Relaxed surfaces of Ba6Ti3Te2O18 (Imm2)

Miller indices refer to the conventional cell with roughly a = 8.0 Å, b = 17.7 Å, c = 6.0 Å. A slab's termination, or an adsorbate's site, needn't be the most stable one. Unless it was free, the lattice is the bulk crystal's, which may come from another functional.

A (010) slab (12 Ba, 36 O, 4 Te and 6 Ti atoms), relaxed in r2SCAN with the first 32 atoms held:
58
Lattice="5.9502 0 0 0 7.9581 0 0 0 33.3053" pbc="T T F"
Ti 5.803 0 12.121
Ba 2.774 2.043 12.289
Ba 2.774 5.915 12.289
O 1.114 0 13.306
O 1.121 3.979 13.257
O 4.43 3.979 13.344
O 4.391 0 13.534
Ti 3.265 0 15.046
O 2.599 1.656 15.046
Ba 0 2.121 15.046
Ba 0 5.837 15.046
O 2.599 6.302 15.046
O 4.391 0 16.558
O 4.43 3.979 16.748
O 1.114 0 16.786
O 1.121 3.979 16.835
Ba 2.774 2.043 17.803
Ba 2.774 5.915 17.803
Ti 5.803 0 17.97
Te 5.696 3.979 18.138
O 5.674 1.984 18.171
O 5.674 5.974 18.171
O 4.013 0 19.395
O 4.201 3.979 19.421
O 1.226 0 19.518
O 1.038 3.979 19.544
Te 2.721 0 20.801
O 2.699 1.995 20.768
O 2.699 5.963 20.768
Ti 2.828 3.979 20.969
Ba 5.75 1.936 21.136
Ba 5.75 6.022 21.136
O 1.25 0 7.978
O 4.062 0 8.063
O 4.098 3.979 8.053
Ba 5.632 1.887 8.903
Ba 5.632 6.071 8.903
Te 2.619 0 9.228
Ti 2.95 3.979 9.307
O 2.556 2.05 9.358
O 2.556 5.908 9.358
O 0.923 3.979 10.469
O 1.104 0 10.594
O 3.861 0 10.713
O 4.126 3.979 10.744
O 5.633 2.003 11.912
O 5.633 5.955 11.912
Te 5.704 3.979 11.967
O 4.116 0 22.098
O 1.474 0 22.214
O 1.362 3.979 22.245
O 4.051 3.979 22.199
Ba 3.131 1.974 23.86
Ba 3.131 5.984 23.86
O 5.589 2.403 24.03
Ti 0.49 3.979 23.964
O 5.589 5.555 24.03
O 2.007 3.979 24.939

A (150) slab (24 Ba, 72 O, 8 Te and 12 Ti atoms), relaxed in r2SCAN:
116
Lattice="5.9502 0 0 2.9751 21.7739 0 0 0 28.7892" pbc="T T F"
O 7.157 13.151 7.068
Te 5.68 12.502 7.913
O 8.172 19.626 8.115
O 4.597 21.079 8.069
Ba 5.824 18.786 8.176
Ba 6.156 5.156 8.468
O 5.063 7.446 8.506
O 2.598 5.787 8.721
O 4.136 16.462 8.873
Ti 3.164 20.776 9.029
Ba 2.619 13.975 9.08
O 5.303 13.907 9.16
O 7.068 16.191 9.179
O 6.458 11.483 9.254
Ti 3.538 7.142 9.408
O 4.383 3.068 9.612
O 1.143 2.964 9.682
Ba 2.813 0.88 9.767
O 5.578 0.615 9.944
O 2.76 8.636 10.001
Ti 5.316 15.899 9.994
Ba 6.233 9.011 10.164
O 6.762 20.016 10.398
O 7.254 15.523 10.509
O 4.031 19.928 10.508
Te 5.678 2.421 10.795
O 5.509 17.648 10.923
O 1.035 6.464 11.102
O 4.284 6.468 11.059
Ba 2.577 17.698 11.06
Ba 2.733 4.331 11.351
O 4.475 15.09 11.499
O 2.414 13.166 11.701
Te 5.551 19.48 11.723
O 5.667 4.114 11.792
Ba 5.856 12.531 11.815
O 4.183 1.808 12.016
O 1.003 1.74 12.059
Ti 5.723 6.056 12.206
O 5.543 21.295 12.49
O 4.373 10.263 12.644
O 7.02 10.21 12.688
Ti 3.146 14.472 12.676
Ba 8.571 21.16 12.745
Ba 2.76 7.977 12.797
O 6.936 18.935 12.89
O 4.257 18.937 12.965
O 5.642 7.828 13.1
O 2.383 15.985 13.187
Ti 2.731 1.305 13.437
Ba 5.77 16.477 13.594
O 1.231 5.496 13.722
O 4.014 5.492 13.664
Te 5.651 9.619 13.874
O 2.636 3.138 14.007
O 4.201 13.818 14.082
O 6.929 13.78 14.205
Ba 5.671 3.116 14.338
Ba 2.696 11.468 14.452
O 3.954 0.804 14.585
O 1.226 0.766 14.707
O 5.611 11.446 14.782
Te 2.676 4.964 14.915
O 4.206 9.087 15.068
O 6.989 9.092 15.126
Ba 5.77 19.88 15.195
Ti 5.706 13.278 15.352
O 8.334 20.372 15.602
O 2.667 6.756 15.689
O 4.257 17.42 15.824
O 6.936 17.423 15.899
Ba 5.735 6.607 15.992
Ba 2.621 15.198 16.044
Ti 0.17 0.111 16.113
O 1.398 4.32 16.145
O 4.045 4.373 16.102
O 5.543 15.063 16.3
Ti 2.748 8.528 16.584
O 3.978 12.844 16.73
O 7.159 12.776 16.773
Ba 2.881 2.053 16.974
O 2.692 10.469 16.998
O 5.389 1.418 17.088
Te 5.551 16.877 17.066
O 4.475 21.268 17.29
Ba 5.708 10.253 17.439
O 1.309 8.116 17.731
O 4.01 8.119 17.687
Ba 2.577 18.659 17.73
O 5.509 18.709 17.867
Te 2.702 12.162 17.994
O 4.031 16.429 18.281
O 7.254 20.834 18.28
O 6.762 16.342 18.392
Ba 3.258 5.573 18.625
O 5.735 5.947 18.788
O 2.603 13.968 18.845
Ti 5.316 20.458 18.795
Ba 5.788 13.704 19.023
O 4.118 11.62 19.108
O 7.358 11.516 19.177
Ti 6.513 7.441 19.381
O 3.483 3.1 19.535
O 2.328 0.676 19.629
O 7.068 20.166 19.61
Ba 5.594 0.609 19.71
Ti 3.164 15.582 19.76
O 4.136 19.895 19.916
O 5.573 8.797 20.068
O 2.088 7.138 20.283
Ba 3.181 9.427 20.322
Ba 5.824 17.571 20.614
O 4.597 15.279 20.72
O 8.172 16.731 20.674
Te 2.705 2.082 20.876
O 4.182 1.432 21.722

A (121) slab (18 Ba, 54 O, 6 Te and 9 Ti atoms), relaxed in r2SCAN with the first 37 atoms held:
87
Lattice="9.9366 0 0 -1.4053 10.0494 0 0 0 29.7607" pbc="T T F"
Ba 0.294 9.447 12.255
Ti 0.088 2.631 12.419
O 3.545 5.706 12.609
O 9.27 1.109 12.746
Ba 8.506 5.988 12.862
O 4.097 0.946 12.969
O 1.11 6.919 13.176
Ba 6.639 1.954 13.323
Ti 6.576 8.809 13.439
O 1.754 2.293 13.47
O 5.902 7.051 13.515
Ti 5.056 5.271 13.841
O 8.301 8.592 13.842
O 4.234 3.387 14.076
O 9.202 3.472 14.122
Ba 3.269 8.392 14.213
Te 3.339 1.689 14.521
O 6.722 4.579 14.701
O 2.515 0.019 14.873
Ba 1.671 4.889 14.903
O 5.902 9.713 14.949
O 4.301 5.835 15.292
Ba -0.025 0.794 15.477
O 4.95 1.16 15.573
O 9.065 5.739 15.551
Te 8.307 4.034 15.784
O 7.534 2.305 16.028
O 2.565 2.437 16.099
O 2.086 7.273 16.291
Ba 6.667 7.187 16.45
Ti 6.462 0.371 16.615
O -0.018 3.446 16.805
O 4.301 8.899 16.942
Ba 4.943 3.728 17.058
O -0.871 8.735 17.165
O 7.484 4.659 17.372
Ba 1.671 9.744 17.518
O 1.483 2.117 7.99
O 8.029 3.211 8.74
Ba 0.569 4.187 8.997
O -0.984 9.196 9.047
Ti 1.484 0.861 9.198
O 7.744 5.781 9.423
Ti 8.656 7.501 9.79
O 3.015 0.674 9.942
O 2.699 5.517 10.029
Ba 8.186 0.669 10.159
Te 7.16 4.002 10.168
O 6.091 2.483 10.427
O 0.221 6.84 10.54
O 0.662 1.904 10.627
Ba 4.985 7.246 10.736
O 7.664 8.025 11.1
Ba 3.539 2.938 11.201
O 8.462 3.561 11.444
O 6.075 4.945 11.39
O 2.647 7.96 11.353
Te 1.929 6.244 11.6
O 1.05 4.539 11.877
O 5.597 9.546 12.056
O 8.139 0.058 17.602
Ti 3.091 6.536 17.573
O 2.336 4.817 17.737
O 4.803 6.286 18.048
Ti 1.463 2.987 18.112
O 0.691 1.147 18.195
O 5.617 1.235 18.227
Ba -0.246 6.23 18.557
Te 8.322 9.448 18.738
O 3.09 2.303 18.839
O 2.355 7.512 18.928
O 7.437 7.807 19.033
Ba 7.93 2.504 19.162
O 0.698 3.52 19.596
O 5.363 3.545 19.642
O -0.009 8.994 19.744
Ba 5.083 8.83 19.902
Te 4.687 1.825 20.066
O 3.829 0.078 20.191
O 8.979 0.301 20.202
Ba 3.242 4.997 20.635
Ti 1.809 8.007 20.642
O 6.253 1.25 20.87
O 0.904 6.542 20.911
Ba 1.447 1.261 21.039
O 3.331 7.597 21.426
O 3.633 2.51 21.481

A (101) slab (18 Ba, 54 O, 6 Te and 9 Ti atoms), relaxed in r2SCAN with the first 41 atoms held:
87
Lattice="9.9366 0 0 -4.9683 8.8477 0 0 0 30.0211" pbc="T T F"
O -0.667 1.74 12.59
O 4.301 7.108 12.59
Ba 6.639 2.757 12.697
O 1.754 3.126 12.665
O 4.234 4.376 12.681
O -0.734 4.472 12.681
O -3.214 5.722 12.665
Ba 1.671 6.091 12.697
O 7.054 0 12.788
O 4.097 1.702 12.864
O -0.871 7.146 12.864
Ba 1.699 0 12.969
Te 3.339 3.092 13.878
Te -1.63 5.755 13.878
Ti 7.981 0 14.314
O 9.707 0 14.771
O -2.403 4.349 14.912
O 2.565 4.499 14.912
O 2.515 1.789 14.979
O -2.453 7.059 14.979
Ba -0.025 2.757 15.144
O 4.95 3.126 15.055
O -0.018 5.722 15.055
Ba 4.943 6.091 15.144
Ba 4.675 0 15.194
O 7.307 1.512 15.215
O 2.339 7.336 15.215
Ti 6.462 2.924 16.346
Ti 1.493 5.923 16.346
O 5.707 1.74 17.356
O 8.128 3.126 17.431
O 0.671 4.376 17.446
O 5.639 4.472 17.446
O 3.159 5.722 17.431
O 0.738 7.108 17.356
Ba 3.076 2.757 17.462
Ba -1.892 6.091 17.462
O 3.491 0 17.554
O 0.534 1.702 17.629
O 5.502 7.146 17.629
Ba 8.073 0 17.734
O 0.754 0 7.843
Ba 0 3.109 7.899
Ba 4.968 5.739 7.899
Ba 5.487 0 8.057
O 5.184 2.959 8.097
O 0.216 5.889 8.097
O 7.709 1.684 8.186
O 2.578 4.376 8.179
O -2.39 4.472 8.179
O 2.741 7.164 8.186
Te 6.76 3.038 9.121
Te 1.792 5.81 9.121
Ti 1.485 0 9.396
O 3.267 0 9.376
O 0.929 1.557 10.348
O 6.1 1.695 10.311
Ba 3.501 2.812 10.255
Ba -1.468 6.036 10.255
O 1.132 7.153 10.311
O -4.039 7.29 10.348
Ba 8.238 0 10.413
O -1.452 3.121 10.36
O 5.965 4.395 10.353
O 0.996 4.452 10.353
O 3.517 5.727 10.36
Ti 0.048 2.938 11.469
Ti 5.016 5.91 11.469
Te -0.242 3.098 18.597
Te 4.726 5.749 18.597
Ti 4.46 0 19.061
O 6.2 0 19.577
Ba 1.087 0 19.653
O 8.881 1.813 19.727
O 3.998 4.286 19.658
O -0.971 4.562 19.658
O 3.912 7.034 19.727
O 1.316 3.17 19.815
O 6.285 5.678 19.815
Ba 6.444 2.637 19.925
Ba 1.476 6.211 19.925
O 3.74 1.451 20.02
O -1.229 7.397 20.02
Ti 2.973 3.061 20.679
Ti -1.995 5.787 20.679
O 2.968 3.359 22.29
O -2 5.489 22.29
